Relaxed structures: Fm-3m Co2MnSi(111) on C2/m Ni3Sn4(20-1)

4 cells of Co2MnSi(111) on 2 of Ni3Sn4(20-1), with [10-1] along [010]; the film is strained by +2.5% and +0.8% in the plane and −1.8% along its normal. The learned potential PET-MAD placed the film on the substrate, for up to three pairs of terminations. DFT then relaxed up to 6 Å on each side of the interface, with the rest of the substrate held and the rest of the film rigid, and the same atoms of each slab alone.

The interface (32 Co, 16 Mn, 18 Ni, 16 Si and 24 Sn atoms), relaxed in r2SCAN+rVV10:
106
Lattice="4.0406 0 0 0 13.7585 0 0 0 38.4" pbc="T T F"
Sn 2.016 2.363 6.696
Sn 4.036 9.242 6.696
Sn 4.039 4.742 6.912
Sn 2.019 11.621 6.912
Sn 2.017 6.811 8.269
Sn 4.038 13.69 8.269
Ni 2.021 4.158 8.676
Ni 0.001 11.037 8.676
Ni 2.021 1.39 9.033
Ni 0 8.269 9.033
Ni 0.001 5.6 9.527
Ni 2.021 12.479 9.527
Sn 0.001 2.888 9.661
Sn 2.021 9.768 9.661
Sn 2.021 5.071 11.122
Sn 0.001 11.951 11.122
Sn 2.019 0.519 11.391
Sn 4.04 7.398 11.391
Sn 0 2.696 12.697
Sn 2.02 9.576 12.697
Ni 2.02 6.855 13.03
Ni 0 13.734 13.03
Ni 2.02 4.15 13.446
Ni 0 11.029 13.446
Ni 2.02 1.467 13.813
Ni 0 8.268 13.868
Sn 2.02 12.49 14.204
Sn 0 5.609 14.282
Sn 0 0.942 15.401
Sn 2.02 7.711 15.581
Sn 4.04 10.092 15.741
Sn 2.021 3.256 15.848
Sn 2.02 12.156 17.192
Ni 2.02 9.613 17.303
Ni 0.001 2.589 17.414
Sn 4.04 5.268 17.544
Ni 0 13.626 17.607
Ni 2.02 7.126 18.072
Sn 2.021 1.117 18.416
Ni 0 11.166 18.413
Sn 4.04 8.645 18.663
Ni 2.019 5.164 19.377
Mn 2.019 10.179 19.845
Mn 4.039 6.393 20.029
Mn 0 13.346 20.008
Mn 2.014 2.97 20.167
Co 2.019 7.656 20.715
Co 4.036 4.141 20.86
Co 4.039 11.051 20.852
Co 2.02 0.682 20.983
Si 4.039 1.825 21.689
Si 2.017 5.296 21.688
Si 4.04 8.75 21.728
Si 2.018 12.187 21.703
Co 4.038 6.451 22.429
Co 2.019 9.901 22.371
Co 2.019 2.991 22.506
Co 4.038 13.319 22.465
Mn 2.018 7.601 23.207
Mn 2.018 0.694 23.31
Mn 4.039 4.148 23.258
Mn 4.04 11.019 23.256
Co 2.019 5.299 24.042
Co 4.038 1.848 24.056
Co 4.038 8.72 24.056
Co 2.019 12.152 24.055
Si 2.018 9.866 24.838
Si 2.018 2.998 24.874
Si 4.039 6.431 24.855
Si 4.039 13.307 24.862
Co 2.018 0.694 25.661
Co 4.039 4.134 25.661
Co 2.018 7.573 25.661
Co 4.039 11.013 25.661
Mn 4.039 1.841 26.451
Mn 2.018 5.28 26.451
Mn 4.039 8.72 26.451
Mn 2.018 12.159 26.451
Co 2.018 2.987 27.241
Co 4.039 6.427 27.241
Co 2.018 9.866 27.241
Co 4.039 13.306 27.241
Si 2.018 0.694 28.03
Si 4.039 4.134 28.03
Si 2.018 7.573 28.03
Si 4.039 11.013 28.03
Co 4.039 1.841 28.82
Co 2.018 5.28 28.82
Co 4.039 8.72 28.82
Co 2.018 12.159 28.82
Mn 2.018 2.987 29.61
Mn 4.039 6.427 29.61
Mn 2.018 9.866 29.61
Mn 4.039 13.306 29.61
Co 2.018 0.694 30.399
Co 4.039 4.134 30.399
Co 2.018 7.573 30.399
Co 4.039 11.013 30.399
Si 4.039 1.841 31.189
Si 2.018 5.28 31.189
Si 4.039 8.72 31.189
Si 2.018 12.159 31.189
Co 2.018 2.987 31.979
Co 4.039 6.427 31.979
Co 2.018 9.866 31.979
Co 4.039 13.306 31.979

The slab of C2/m Ni3Sn4(20-1) alone (18 Ni and 24 Sn atoms), relaxed in r2SCAN+rVV10:
42
Lattice="4.0406 0 0 0 13.7585 0 0 0 25.6" pbc="T T F"
Sn 2.016 2.363 6.876
Sn 4.036 9.242 6.876
Sn 4.039 4.742 7.092
Sn 2.019 11.621 7.092
Sn 2.017 6.811 8.449
Sn 4.038 13.69 8.449
Ni 2.021 4.158 8.856
Ni 0.001 11.037 8.856
Ni 2.021 1.39 9.213
Ni 0 8.269 9.213
Ni 0.001 5.6 9.707
Ni 2.021 12.479 9.707
Sn 0.001 2.888 9.841
Sn 2.021 9.768 9.841
Sn 2.021 5.071 11.302
Sn 0.001 11.951 11.302
Sn 2.019 0.519 11.571
Sn 4.04 7.398 11.571
Sn 0 2.696 12.877
Sn 2.02 9.576 12.877
Ni 2.02 6.855 13.21
Ni 0 13.734 13.21
Ni 2.02 4.15 13.626
Ni 0 11.029 13.626
Ni 2.02 1.439 14.015
Ni 0 8.318 14.015
Sn 0 5.617 14.47
Sn 2.02 12.496 14.47
Sn 0 0.866 15.693
Sn 2.02 7.745 15.693
Sn 2.02 3.242 15.913
Sn 0 10.121 15.914
Ni 0 2.635 17.558
Ni 2.02 9.514 17.558
Sn 0 5.396 17.855
Sn 2.02 12.275 17.856
Ni 0 0.055 18.058
Ni 2.02 6.934 18.058
Ni 2.02 4.077 18.223
Ni 0 10.956 18.223
Sn 2.02 1.558 18.701
Sn 0 8.438 18.701

The strained slab of Fm-3m Co2MnSi(111) alone (32 Co, 16 Mn and 16 Si atoms), relaxed in r2SCAN+rVV10:
64
Lattice="4.0406 0 0 0 13.7585 0 0 0 25.6" pbc="T T F"
Mn 2.019 3.004 6.696
Mn 4.039 6.443 6.696
Mn 2.019 9.883 6.696
Mn 4.039 13.323 6.696
Co 2.019 0.692 7.631
Co 4.039 4.132 7.631
Co 2.019 7.571 7.631
Co 4.039 11.011 7.631
Si 4.039 1.836 8.424
Si 2.019 5.275 8.424
Si 4.039 8.715 8.424
Si 2.019 12.154 8.424
Co 2.019 2.977 9.169
Co 4.039 6.417 9.169
Co 2.019 9.856 9.169
Co 4.039 13.296 9.169
Mn 2.019 0.679 10.008
Mn 4.039 4.118 10.008
Mn 2.019 7.558 10.008
Mn 4.039 10.998 10.008
Co 4.039 1.819 10.796
Co 2.019 5.258 10.796
Co 4.039 8.698 10.796
Co 2.019 12.138 10.796
Si 2.019 2.964 11.585
Si 4.039 6.404 11.585
Si 2.019 9.843 11.585
Si 4.039 13.283 11.585
Co 2.019 0.67 12.405
Co 4.039 4.11 12.405
Co 2.019 7.549 12.405
Co 4.039 10.989 12.405
Mn 4.039 1.817 13.195
Mn 2.019 5.256 13.195
Mn 4.039 8.696 13.195
Mn 2.019 12.136 13.195
Co 2.019 2.963 13.985
Co 4.039 6.403 13.985
Co 2.019 9.842 13.985
Co 4.039 13.282 13.985
Si 2.019 0.67 14.774
Si 4.039 4.11 14.774
Si 2.019 7.549 14.774
Si 4.039 10.989 14.774
Co 4.039 1.817 15.564
Co 2.019 5.256 15.564
Co 4.039 8.696 15.564
Co 2.019 12.136 15.564
Mn 2.019 2.963 16.354
Mn 4.039 6.403 16.354
Mn 2.019 9.842 16.354
Mn 4.039 13.282 16.354
Co 2.019 0.67 17.143
Co 4.039 4.11 17.143
Co 2.019 7.549 17.143
Co 4.039 10.989 17.143
Si 4.039 1.817 17.933
Si 2.019 5.256 17.933
Si 4.039 8.696 17.933
Si 2.019 12.136 17.933
Co 2.019 2.963 18.723
Co 4.039 6.403 18.723
Co 2.019 9.842 18.723
Co 4.039 13.282 18.723

The interface (32 Co, 16 Mn, 18 Ni, 16 Si and 24 Sn atoms), relaxed in r2SCAN+rVV10:
106
Lattice="4.0406 0 0 0 13.7585 0 0 0 38.4" pbc="T T F"
Sn 2.016 2.363 6.756
Sn 4.036 9.242 6.756
Sn 4.039 4.742 6.972
Sn 2.019 11.621 6.972
Sn 2.017 6.811 8.329
Sn 4.038 13.69 8.329
Ni 2.021 4.158 8.736
Ni 0.001 11.037 8.736
Ni 2.021 1.39 9.092
Ni 0 8.269 9.092
Ni 0.001 5.6 9.587
Ni 2.021 12.479 9.587
Sn 0.001 2.888 9.721
Sn 2.021 9.768 9.721
Sn 2.021 5.071 11.181
Sn 0.001 11.951 11.181
Sn 2.019 0.519 11.451
Sn 4.04 7.398 11.451
Sn 0 2.696 12.757
Sn 2.02 9.576 12.757
Ni 2.02 6.855 13.089
Ni 0 13.734 13.089
Ni 2.02 4.15 13.506
Ni 0 11.029 13.506
Ni 1.965 1.427 13.907
Ni 0.056 8.306 13.906
Sn 0.012 5.613 14.259
Sn 2.009 12.493 14.259
Sn 3.885 0.883 15.612
Sn 2.176 7.761 15.612
Sn 1.842 3.195 15.823
Sn 0.179 10.073 15.823
Sn 0.56 5.393 17.287
Sn 1.458 12.271 17.287
Ni 3.664 2.749 17.468
Ni 2.398 9.626 17.468
Ni 3.454 0.092 18.017
Ni 2.605 6.97 18.018
Sn 1.367 1.48 18.774
Sn 0.651 8.361 18.773
Ni 2.845 4.685 18.965
Ni 3.215 11.564 18.963
Co 0.854 5.906 19.802
Co 1.164 12.784 19.803
Co 3.247 2.565 19.896
Co 2.813 9.446 19.898
Mn 3.185 0.16 20.579
Mn 1.133 3.666 20.628
Mn 2.874 7.04 20.579
Mn 0.886 10.545 20.63
Co 1.137 1.323 21.423
Co 3.091 4.77 21.424
Co 0.88 8.202 21.423
Co 2.969 11.649 21.424
Si 3.109 2.47 22.232
Si 1.01 5.921 22.211
Si 2.949 9.348 22.233
Si 1.008 12.8 22.212
Co 3.058 0.18 23.005
Co 1.051 3.629 23.028
Co 3.001 7.059 23.005
Co 0.966 10.508 23.029
Mn 1.037 1.324 23.806
Mn 3.051 4.768 23.812
Mn 0.982 8.203 23.806
Mn 3.007 11.648 23.812
Co 3.049 2.466 24.594
Co 1.019 5.908 24.592
Co 3.01 9.345 24.594
Co 0.999 12.788 24.592
Si 3.029 0.172 25.413
Si 1.009 3.611 25.413
Si 3.029 7.051 25.413
Si 1.009 10.491 25.413
Co 1.009 1.318 26.203
Co 3.029 4.758 26.203
Co 1.009 8.198 26.203
Co 3.029 11.637 26.203
Mn 3.029 2.465 26.993
Mn 1.009 5.904 26.993
Mn 3.029 9.344 26.993
Mn 1.009 12.784 26.993
Co 3.029 0.172 27.782
Co 1.009 3.611 27.782
Co 3.029 7.051 27.782
Co 1.009 10.491 27.782
Si 1.009 1.318 28.572
Si 3.029 4.758 28.572
Si 1.009 8.198 28.572
Si 3.029 11.637 28.572
Co 3.029 2.465 29.362
Co 1.009 5.904 29.362
Co 3.029 9.344 29.362
Co 1.009 12.784 29.362
Mn 3.029 0.172 30.152
Mn 1.009 3.611 30.152
Mn 3.029 7.051 30.152
Mn 1.009 10.491 30.152
Co 1.009 1.318 30.941
Co 3.029 4.758 30.941
Co 1.009 8.198 30.941
Co 3.029 11.637 30.941
Si 3.029 2.465 31.731
Si 1.009 5.904 31.731
Si 3.029 9.344 31.731
Si 1.009 12.784 31.731

The strained slab of Fm-3m Co2MnSi(111) alone (32 Co, 16 Mn and 16 Si atoms), relaxed in r2SCAN+rVV10:
64
Lattice="4.0406 0 0 0 13.7585 0 0 0 25.6" pbc="T T F"
Co 3.014 2.639 6.902
Co 0.993 6.078 6.902
Co 3.014 9.518 6.902
Co 0.993 12.958 6.902
Mn 3.014 0.336 7.66
Mn 0.993 3.776 7.66
Mn 3.014 7.215 7.66
Mn 0.993 10.655 7.66
Co 0.993 1.476 8.382
Co 3.014 4.916 8.382
Co 0.993 8.355 8.382
Co 3.014 11.795 8.382
Si 3.014 2.622 9.202
Si 0.993 6.061 9.202
Si 3.014 9.501 9.202
Si 0.993 12.941 9.202
Co 3.014 0.327 10.041
Co 0.993 3.767 10.041
Co 3.014 7.207 10.041
Co 0.993 10.646 10.041
Mn 0.993 1.468 10.783
Mn 3.014 4.907 10.783
Mn 0.993 8.347 10.783
Mn 3.014 11.787 10.783
Co 3.014 2.611 11.588
Co 0.993 6.05 11.588
Co 3.014 9.49 11.588
Co 0.993 12.93 11.588
Si 3.014 0.315 12.405
Si 0.993 3.755 12.405
Si 3.014 7.194 12.405
Si 0.993 10.634 12.405
Co 0.993 1.462 13.195
Co 3.014 4.901 13.195
Co 0.993 8.341 13.195
Co 3.014 11.78 13.195
Mn 3.014 2.608 13.985
Mn 0.993 6.048 13.985
Mn 3.014 9.487 13.985
Mn 0.993 12.927 13.985
Co 3.014 0.315 14.774
Co 0.993 3.755 14.774
Co 3.014 7.194 14.774
Co 0.993 10.634 14.774
Si 0.993 1.462 15.564
Si 3.014 4.901 15.564
Si 0.993 8.341 15.564
Si 3.014 11.78 15.564
Co 3.014 2.608 16.354
Co 0.993 6.048 16.354
Co 3.014 9.487 16.354
Co 0.993 12.927 16.354
Mn 3.014 0.315 17.143
Mn 0.993 3.755 17.143
Mn 3.014 7.194 17.143
Mn 0.993 10.634 17.143
Co 0.993 1.462 17.933
Co 3.014 4.901 17.933
Co 0.993 8.341 17.933
Co 3.014 11.78 17.933
Si 3.014 2.608 18.723
Si 0.993 6.048 18.723
Si 3.014 9.487 18.723
Si 0.993 12.927 18.723

The interface (32 Co, 16 Mn, 18 Ni, 16 Si and 24 Sn atoms), relaxed in r2SCAN+rVV10:
106
Lattice="4.0406 0 0 0 13.7585 0 0 0 38.4" pbc="T T F"
Sn 0.001 4.444 6.59
Sn 2.022 11.323 6.59
Sn 2.02 6.759 7.807
Sn 0 13.638 7.807
Ni 2.021 4.13 8.239
Ni 0.001 11.009 8.239
Ni 2.021 1.385 8.518
Ni 0.001 8.264 8.518
Ni 0.001 5.607 9.058
Ni 2.021 12.486 9.058
Sn 0.001 2.829 9.194
Sn 2.021 9.708 9.194
Sn 2.021 5.059 10.642
Sn 0.001 11.938 10.642
Sn 2.02 0.51 10.891
Sn 0 7.389 10.891
Sn 0 2.696 12.209
Sn 2.02 9.576 12.209
Ni 2.02 6.855 12.542
Ni 0 13.734 12.542
Ni 2.02 4.15 12.959
Ni 0 11.029 12.959
Ni 2.02 1.445 13.375
Ni 0 8.324 13.375
Sn 0 5.603 13.708
Sn 2.02 12.482 13.708
Sn 3.91 0.983 15.117
Sn 2.145 7.856 15.112
Sn 1.971 3.217 15.311
Sn 0.045 10.094 15.309
Sn 0.572 5.727 16.512
Sn 1.428 12.604 16.507
Ni 3.161 2.324 17.435
Ni 2.861 9.212 17.413
Ni 2.635 6.833 17.497
Ni 3.404 13.704 17.496
Ni 1.091 3.597 17.629
Ni 0.891 10.484 17.636
Sn 1.149 1.23 18.806
Sn 0.834 8.112 18.799
Sn 3.021 4.647 18.878
Sn 3 11.524 18.882
Co 3.105 0.099 19.944
Co 2.917 6.979 19.944
Co 0.987 3.517 20.015
Co 0.992 10.394 20.018
Mn 3.025 2.38 20.723
Mn 0.939 5.835 20.726
Mn 2.996 9.258 20.724
Mn 1.042 12.713 20.726
Co 1.006 1.247 21.539
Co 2.978 4.685 21.548
Co 0.974 8.126 21.538
Co 3.043 11.563 21.55
Si 3.024 0.104 22.322
Si 2.996 6.983 22.322
Si 0.975 3.543 22.353
Si 1.005 10.421 22.355
Co 3.007 2.394 23.128
Co 0.984 5.842 23.136
Co 3.013 9.273 23.128
Co 0.996 12.721 23.136
Mn 0.99 1.26 23.929
Mn 3.009 4.695 23.928
Mn 0.99 8.139 23.929
Mn 3.011 11.575 23.929
Co 3.009 0.116 24.705
Co 0.992 3.558 24.715
Co 3.01 6.995 24.705
Co 0.986 10.438 24.716
Si 3.01 2.413 25.532
Si 0.989 5.853 25.532
Si 3.01 9.292 25.532
Si 0.989 12.732 25.532
Co 0.989 1.267 26.321
Co 3.01 4.706 26.321
Co 0.989 8.146 26.321
Co 3.01 11.585 26.321
Mn 3.01 0.12 27.111
Mn 0.989 3.56 27.111
Mn 3.01 6.999 27.111
Mn 0.989 10.439 27.111
Co 3.01 2.413 27.901
Co 0.989 5.853 27.901
Co 3.01 9.292 27.901
Co 0.989 12.732 27.901
Si 0.989 1.267 28.691
Si 3.01 4.706 28.691
Si 0.989 8.146 28.691
Si 3.01 11.585 28.691
Co 3.01 0.12 29.48
Co 0.989 3.56 29.48
Co 3.01 6.999 29.48
Co 0.989 10.439 29.48
Mn 3.01 2.413 30.27
Mn 0.989 5.853 30.27
Mn 3.01 9.292 30.27
Mn 0.989 12.732 30.27
Co 0.989 1.267 31.06
Co 3.01 4.706 31.06
Co 0.989 8.146 31.06
Co 3.01 11.585 31.06
Si 3.01 0.12 31.849
Si 0.989 3.56 31.849
Si 3.01 6.999 31.849
Si 0.989 10.439 31.849

The slab of C2/m Ni3Sn4(20-1) alone (18 Ni and 24 Sn atoms), relaxed in r2SCAN+rVV10:
42
Lattice="4.0406 0 0 0 13.7585 0 0 0 25.92" pbc="T T F"
Sn 0.001 4.444 6.594
Sn 2.022 11.323 6.594
Sn 2.02 6.759 7.811
Sn 0 13.638 7.811
Ni 2.021 4.13 8.243
Ni 0.001 11.009 8.243
Ni 2.021 1.385 8.522
Ni 0.001 8.264 8.522
Ni 0.001 5.607 9.062
Ni 2.021 12.486 9.062
Sn 0.001 2.829 9.198
Sn 2.021 9.708 9.198
Sn 2.021 5.059 10.646
Sn 0.001 11.938 10.646
Sn 2.02 0.51 10.895
Sn 0 7.389 10.895
Sn 0 2.696 12.213
Sn 2.02 9.576 12.213
Ni 2.02 6.855 12.546
Ni 0 13.734 12.546
Ni 2.02 4.15 12.963
Ni 0 11.029 12.963
Ni 2.02 1.445 13.379
Ni 0 8.324 13.379
Sn 0 5.603 13.712
Sn 2.02 12.482 13.712
Sn 0 0.911 15.04
Sn 2.021 7.79 15.04
Sn 2.021 3.235 15.295
Sn 0.001 10.114 15.295
Sn 0.001 5.455 16.711
Sn 2.021 12.334 16.71
Ni 0.001 2.672 16.902
Ni 2.021 9.552 16.903
Ni 0.001 0.029 17.425
Ni 2.021 6.908 17.425
Ni 2.022 4.17 17.707
Ni 0.001 11.05 17.707
Sn 2.021 1.556 18.107
Sn 0.001 8.436 18.107
Sn 0.002 4.028 19.345
Sn 2.022 10.91 19.345
